Relaxed structures from a DFT study of H2O adsorbed on bare Pd(111)

They can include metastable forms and reference structures, such as a clean host or a free molecule. Learned potentials proposed many of the starting structures, and made any amorphous part.

A slab (H2OPd64), relaxed in r2SCAN+rVV10 with the first 32 atoms held:
67
Lattice="11.0037 0 0 -5.5019 9.5295 0 0 0 24" pbc="T T F"
Pd 0 1.589 5
Pd 2.751 1.589 5
Pd 5.503 1.589 5
Pd 8.254 1.589 5
Pd -1.375 3.971 5
Pd 1.375 3.971 5
Pd 4.127 3.971 5
Pd 6.878 3.971 5
Pd -2.751 6.354 5
Pd 0 6.354 5
Pd 2.751 6.354 5
Pd 5.503 6.354 5
Pd -4.127 8.736 5
Pd -1.375 8.736 5
Pd 1.375 8.736 5
Pd 4.127 8.736 5
Pd 1.375 0.794 7.246
Pd 4.127 0.794 7.246
Pd 6.878 0.794 7.246
Pd 9.629 0.794 7.246
Pd 0 3.177 7.246
Pd 2.751 3.177 7.246
Pd 5.503 3.177 7.246
Pd 8.254 3.177 7.246
Pd -1.375 5.559 7.246
Pd 1.375 5.559 7.246
Pd 4.127 5.559 7.246
Pd 6.878 5.559 7.246
Pd -2.751 7.942 7.246
Pd 0 7.942 7.246
Pd 2.751 7.942 7.246
Pd 5.503 7.942 7.246
Pd 0.003 0 9.478
Pd 2.755 0.003 9.479
Pd 5.505 0 9.477
Pd 8.256 0.001 9.481
Pd -1.373 2.382 9.477
Pd 1.378 2.383 9.48
Pd 4.13 2.383 9.48
Pd 6.882 2.382 9.476
Pd -2.747 4.772 9.489
Pd 0.005 4.765 9.479
Pd 2.754 4.766 9.48
Pd 5.503 4.764 9.477
Pd -4.117 7.144 9.492
Pd -1.381 7.143 9.496
Pd 1.377 7.149 9.478
Pd 4.129 7.15 9.476
Pd 0.013 1.586 11.739
Pd 2.765 1.589 11.737
Pd 5.519 1.587 11.735
Pd 8.268 1.585 11.739
Pd -1.355 3.956 11.731
Pd 1.392 3.966 11.739
Pd 4.14 3.967 11.739
Pd 6.885 3.956 11.729
Pd 2.767 6.35 11.738
Pd 0.03 6.35 11.734
Pd 5.502 6.35 11.729
Pd -4.119 8.744 11.731
Pd -1.352 8.747 11.733
Pd 1.393 8.735 11.737
Pd 4.14 8.733 11.74
Pd -2.731 6.355 11.782
O -2.851 6.228 14.098
H -2.693 5.282 14.227
H 7.202 6.342 14.23

A slab (H2OPd64), relaxed in r2SCAN+rVV10 with the first 32 atoms held:
67
Lattice="11.0037 0 0 -5.5019 9.5295 0 0 0 24" pbc="T T F"
Pd 0 1.589 5
Pd 2.751 1.589 5
Pd 5.503 1.589 5
Pd 8.254 1.589 5
Pd -1.375 3.971 5
Pd 1.375 3.971 5
Pd 4.127 3.971 5
Pd 6.878 3.971 5
Pd -2.751 6.354 5
Pd 0 6.354 5
Pd 2.751 6.354 5
Pd 5.503 6.354 5
Pd -4.127 8.736 5
Pd -1.375 8.736 5
Pd 1.375 8.736 5
Pd 4.127 8.736 5
Pd 1.375 0.794 7.246
Pd 4.127 0.794 7.246
Pd 6.878 0.794 7.246
Pd 9.629 0.794 7.246
Pd 0 3.177 7.246
Pd 2.751 3.177 7.246
Pd 5.503 3.177 7.246
Pd 8.254 3.177 7.246
Pd -1.375 5.559 7.246
Pd 1.375 5.559 7.246
Pd 4.127 5.559 7.246
Pd 6.878 5.559 7.246
Pd -2.751 7.942 7.246
Pd 0 7.942 7.246
Pd 2.751 7.942 7.246
Pd 5.503 7.942 7.246
Pd 0.001 -0.001 9.477
Pd -1.373 2.38 9.481
Pd 1.375 2.38 9.477
Pd 4.128 2.382 9.478
Pd 6.881 2.379 9.475
Pd -2.748 4.763 9.477
Pd 0 4.764 9.479
Pd 2.752 4.762 9.48
Pd 5.503 4.762 9.48
Pd 1.378 7.144 9.48
Pd 4.128 7.146 9.479
Pd 6.878 7.143 9.479
Pd -1.373 7.155 9.495
Pd -2.744 9.524 9.49
Pd -0.005 9.523 9.492
Pd 2.751 9.528 9.478
Pd 0.01 1.579 11.741
Pd 2.755 1.59 11.729
Pd 5.519 1.591 11.73
Pd 8.265 1.579 11.738
Pd -1.365 3.957 11.737
Pd 1.387 3.959 11.738
Pd 4.137 3.962 11.739
Pd 6.888 3.958 11.735
Pd -2.749 6.329 11.732
Pd 0.018 6.33 11.734
Pd 2.764 6.342 11.738
Pd 5.51 6.342 11.738
Pd -4.13 8.725 11.729
Pd 1.399 8.726 11.733
Pd 4.137 8.726 11.738
Pd -1.363 8.719 11.782
O -1.437 8.87 14.102
H 4.541 0.172 14.235
H -2.369 9.095 14.231

A slab (H2OPd64), relaxed in r2SCAN+rVV10 with the first 32 atoms held:
67
Lattice="11.0037 0 0 -5.5019 9.5295 0 0 0 24" pbc="T T F"
Pd 0 1.589 5
Pd 2.751 1.589 5
Pd 5.503 1.589 5
Pd 8.254 1.589 5
Pd -1.375 3.971 5
Pd 1.375 3.971 5
Pd 4.127 3.971 5
Pd 6.878 3.971 5
Pd -2.751 6.354 5
Pd 0 6.354 5
Pd 2.751 6.354 5
Pd 5.503 6.354 5
Pd -4.127 8.736 5
Pd -1.375 8.736 5
Pd 1.375 8.736 5
Pd 4.127 8.736 5
Pd 1.375 0.794 7.246
Pd 4.127 0.794 7.246
Pd 6.878 0.794 7.246
Pd 9.629 0.794 7.246
Pd 0 3.177 7.246
Pd 2.751 3.177 7.246
Pd 5.503 3.177 7.246
Pd 8.254 3.177 7.246
Pd -1.375 5.559 7.246
Pd 1.375 5.559 7.246
Pd 4.127 5.559 7.246
Pd 6.878 5.559 7.246
Pd -2.751 7.942 7.246
Pd 0 7.942 7.246
Pd 2.751 7.942 7.246
Pd 5.503 7.942 7.246
Pd 0.001 0.001 9.481
Pd 2.751 0 9.478
Pd 5.502 0.003 9.479
Pd 8.253 0 9.477
Pd -1.374 2.382 9.476
Pd 1.375 2.383 9.477
Pd 4.126 2.383 9.479
Pd 6.878 2.383 9.48
Pd -2.752 4.765 9.479
Pd 0.001 4.772 9.489
Pd 2.753 4.765 9.479
Pd 5.502 4.766 9.48
Pd -4.125 7.149 9.478
Pd -1.368 7.144 9.495
Pd 1.369 7.144 9.492
Pd 4.127 7.15 9.476
Pd 0.008 1.585 11.739
Pd 2.758 1.588 11.738
Pd 5.51 1.589 11.737
Pd 8.263 1.586 11.736
Pd -1.375 3.956 11.729
Pd 1.39 3.958 11.731
Pd 4.135 3.968 11.74
Pd 6.883 3.967 11.738
Pd -2.759 6.35 11.733
Pd 5.508 6.349 11.738
Pd 2.772 6.35 11.731
Pd -4.122 8.734 11.739
Pd -1.376 8.746 11.733
Pd 1.392 8.746 11.732
Pd 4.136 8.733 11.738
Pd 0.003 6.356 11.781
O 0.066 6.216 14.101
H -0.371 5.364 14.235
H 1.007 6.036 14.234

A slab (H2OPd64), relaxed in rev-vdW-DF2 with the first 32 atoms held:
67
Lattice="11.0752 0 0 -5.5376 9.5914 0 0 0 24.156" pbc="T T F"
Pd 0 1.599 5.033
Pd 2.769 1.599 5.033
Pd 5.539 1.599 5.033
Pd 8.308 1.599 5.033
Pd -1.384 3.997 5.033
Pd 1.384 3.997 5.033
Pd 4.154 3.997 5.033
Pd 6.923 3.997 5.033
Pd -2.769 6.395 5.033
Pd 0 6.395 5.033
Pd 2.769 6.395 5.033
Pd 5.539 6.395 5.033
Pd -4.154 8.793 5.033
Pd -1.384 8.793 5.033
Pd 1.384 8.793 5.033
Pd 4.154 8.793 5.033
Pd 1.384 0.799 7.293
Pd 4.154 0.799 7.293
Pd 6.923 0.799 7.293
Pd 9.692 0.799 7.293
Pd 0 3.198 7.293
Pd 2.769 3.198 7.293
Pd 5.539 3.198 7.293
Pd 8.308 3.198 7.293
Pd -1.384 5.595 7.293
Pd 1.384 5.595 7.293
Pd 4.154 5.595 7.293
Pd 6.923 5.595 7.293
Pd -2.769 7.994 7.293
Pd 0 7.994 7.293
Pd 2.769 7.994 7.293
Pd 5.539 7.994 7.293
Pd -0.002 0.002 9.538
Pd 2.767 0.005 9.539
Pd 5.536 0.002 9.537
Pd 8.305 0.003 9.541
Pd 1.382 2.401 9.54
Pd 4.152 2.401 9.54
Pd 6.922 2.4 9.535
Pd 9.688 2.4 9.537
Pd -2.77 4.805 9.549
Pd 0 4.799 9.539
Pd 2.767 4.8 9.54
Pd 5.534 4.798 9.538
Pd 1.381 7.198 9.537
Pd 4.151 7.198 9.536
Pd -4.148 7.193 9.552
Pd -1.395 7.192 9.553
Pd 0.003 1.602 11.809
Pd 2.773 1.604 11.808
Pd 5.544 1.602 11.806
Pd 8.311 1.6 11.81
Pd -1.374 3.988 11.801
Pd 1.39 3.998 11.811
Pd 4.156 3.998 11.81
Pd 6.919 3.988 11.8
Pd 0.017 6.396 11.803
Pd 2.773 6.396 11.809
Pd 5.529 6.396 11.801
Pd -4.156 8.805 11.803
Pd -1.373 8.807 11.802
Pd 1.391 8.795 11.808
Pd 4.156 8.794 11.81
Pd -2.762 6.401 11.856
O -2.809 6.254 14.214
H -2.325 5.415 14.342
H 7.327 6.027 14.361

A slab (H2OPd64), relaxed in vdW-DF2 with the first 32 atoms held:
67
Lattice="11.5682 0 0 -5.7841 10.0183 0 0 0 25.2312" pbc="T T F"
Pd 0 1.671 5.256
Pd 2.892 1.671 5.256
Pd 5.785 1.671 5.256
Pd 8.677 1.671 5.256
Pd -1.446 4.175 5.256
Pd 1.445 4.175 5.256
Pd 4.339 4.175 5.256
Pd 7.231 4.175 5.256
Pd -2.892 6.68 5.256
Pd 0 6.68 5.256
Pd 2.892 6.68 5.256
Pd 5.785 6.68 5.256
Pd -4.339 9.184 5.256
Pd -1.446 9.184 5.256
Pd 1.445 9.184 5.256
Pd 4.339 9.184 5.256
Pd 1.445 0.835 7.618
Pd 4.339 0.835 7.618
Pd 7.231 0.835 7.618
Pd 10.123 0.835 7.618
Pd 0 3.34 7.618
Pd 2.892 3.34 7.618
Pd 5.785 3.34 7.618
Pd 8.677 3.34 7.618
Pd -1.446 5.844 7.618
Pd 1.445 5.844 7.618
Pd 4.339 5.844 7.618
Pd 7.231 5.844 7.618
Pd -2.892 8.349 7.618
Pd 0 8.349 7.618
Pd 2.892 8.349 7.618
Pd 5.785 8.349 7.618
Pd 0 0 9.959
Pd 2.892 0.003 9.96
Pd 5.784 0 9.959
Pd 8.676 0.002 9.962
Pd -1.448 2.505 9.958
Pd 1.445 2.506 9.961
Pd 4.338 2.506 9.962
Pd 7.232 2.505 9.957
Pd -2.891 5.019 9.974
Pd 0.002 5.011 9.96
Pd 2.892 5.012 9.962
Pd 5.782 5.01 9.959
Pd -4.33 7.511 9.977
Pd -1.455 7.51 9.977
Pd 1.444 7.517 9.959
Pd 4.338 7.517 9.957
Pd 0.008 1.669 12.331
Pd 2.901 1.672 12.33
Pd 5.795 1.67 12.328
Pd 8.686 1.667 12.331
Pd -1.429 4.159 12.323
Pd 1.457 4.171 12.333
Pd 4.345 4.172 12.331
Pd 7.231 4.159 12.319
Pd 0.026 6.677 12.323
Pd 2.902 6.677 12.33
Pd 5.777 6.676 12.323
Pd -4.338 9.195 12.324
Pd -1.428 9.197 12.323
Pd 1.459 9.183 12.33
Pd 4.345 9.182 12.332
Pd -2.88 6.681 12.379
O -2.913 6.59 14.887
H -2.504 5.73 15.084
H 7.713 6.477 15.099

A slab (H2OPd64), relaxed in RPBE with the first 32 atoms held:
67
Lattice="11.2557 0 0 -5.6278 9.7477 0 0 0 24.5496" pbc="T T F"
Pd 0 1.625 5.114
Pd 2.814 1.625 5.114
Pd 5.629 1.625 5.114
Pd 8.443 1.625 5.114
Pd -1.406 4.062 5.114
Pd 1.407 4.062 5.114
Pd 4.221 4.062 5.114
Pd 7.036 4.062 5.114
Pd -2.814 6.5 5.114
Pd 0 6.5 5.114
Pd 2.814 6.5 5.114
Pd 5.629 6.5 5.114
Pd -4.221 8.936 5.114
Pd -1.407 8.936 5.114
Pd 1.407 8.936 5.114
Pd 4.221 8.936 5.114
Pd 1.407 0.812 7.412
Pd 4.221 0.812 7.412
Pd 7.035 0.812 7.412
Pd 9.85 0.812 7.412
Pd 0 3.25 7.412
Pd 2.814 3.25 7.412
Pd 5.629 3.25 7.412
Pd 8.443 3.25 7.412
Pd -1.407 5.686 7.412
Pd 1.406 5.686 7.412
Pd 4.221 5.686 7.412
Pd 7.035 5.686 7.412
Pd -2.814 8.124 7.412
Pd 0 8.124 7.412
Pd 2.814 8.124 7.412
Pd 5.629 8.124 7.412
Pd 2.81 0.005 9.691
Pd 5.624 0.002 9.69
Pd 8.439 0.003 9.693
Pd 11.252 0.002 9.691
Pd 1.403 2.44 9.692
Pd 4.218 2.44 9.692
Pd 7.033 2.44 9.689
Pd 9.844 2.439 9.689
Pd -2.817 4.885 9.703
Pd -0.002 4.877 9.691
Pd 2.81 4.878 9.692
Pd 5.623 4.876 9.69
Pd -4.217 7.31 9.705
Pd -1.418 7.31 9.704
Pd 1.402 7.315 9.69
Pd 4.218 7.315 9.689
Pd -0.001 1.627 11.995
Pd 2.814 1.63 11.994
Pd 5.63 1.628 11.994
Pd 8.443 1.626 11.996
Pd -1.401 4.054 11.988
Pd 1.409 4.062 11.997
Pd 4.22 4.063 11.996
Pd 7.029 4.055 11.988
Pd 0.011 6.499 11.988
Pd 2.814 6.5 11.995
Pd 5.617 6.499 11.987
Pd -4.226 8.945 11.989
Pd -1.401 8.947 11.989
Pd 1.409 8.938 11.995
Pd 4.22 8.937 11.996
Pd -2.813 6.501 12.05
O -2.829 6.381 14.695
H -2.306 5.567 14.792
H 7.508 6.088 14.821
